Relaxed crystal structures

Y5Pd2Te2 (Cmce), relaxed in r2SCAN:
{"group": "Cmce", "cell": {"a": 15.639, "b": 7.839, "c": 7.786}, "sites": [["Y", "4a", 0, 0, 0], ["Y", "16g", 0.1222, 0.1599, 0.3418], ["Pd", "8f", 0, 0.1366, 0.6351], ["Te", "8d", 0.2068, 0, 0]]}

Y5Pd2Te2 (Cmcm), relaxed in r2SCAN:
{"group": "Cmcm", "cell": {"a": 4.106, "b": 15.365, "c": 14.971}, "sites": [["Y", "4c", 0, 0.1082, 0.25], ["Y", "8f", 0, 0.7553, 0.1223], ["Y", "8f", 0, 0.4616, 0.1214], ["Pd", "4c", 0, 0.301, 0.25], ["Pd", "4c", 0, 0.9194, 0.25], ["Te", "8f", 0, 0.1145, 0.0393]]}

Y5Pd2Te2 (Cmce), relaxed in PBEsol:
{"group": "Cmce", "cell": {"a": 15.391, "b": 7.755, "c": 7.654}, "sites": [["Y", "4a", 0, 0, 0], ["Y", "16g", 0.124, 0.1612, 0.3411], ["Pd", "8f", 0, 0.135, 0.6329], ["Te", "8d", 0.2065, 0, 0]]}

YPd5Te (P4/mmm), relaxed in r2SCAN:
{"group": "P4/mmm", "cell": {"a": 4.187, "c": 7.315}, "sites": [["Y", "1a", 0, 0, 0], ["Pd", "1c", 0.5, 0.5, 0], ["Pd", "4i", 0, 0.5, 0.272], ["Te", "1d", 0.5, 0.5, 0.5]]}

LaAuTe2 (Pbcm), relaxed in r2SCAN:
{"group": "Pbcm", "cell": {"a": 6.898, "b": 8.153, "c": 8.516}, "sites": [["La", "4d", 0.1766, 0.0431, 0.25], ["Au", "4c", 0.4974, 0.25, 0], ["Te", "4c", 0.911, 0.25, 0], ["Te", "4d", 0.3695, 0.4173, 0.25]]}
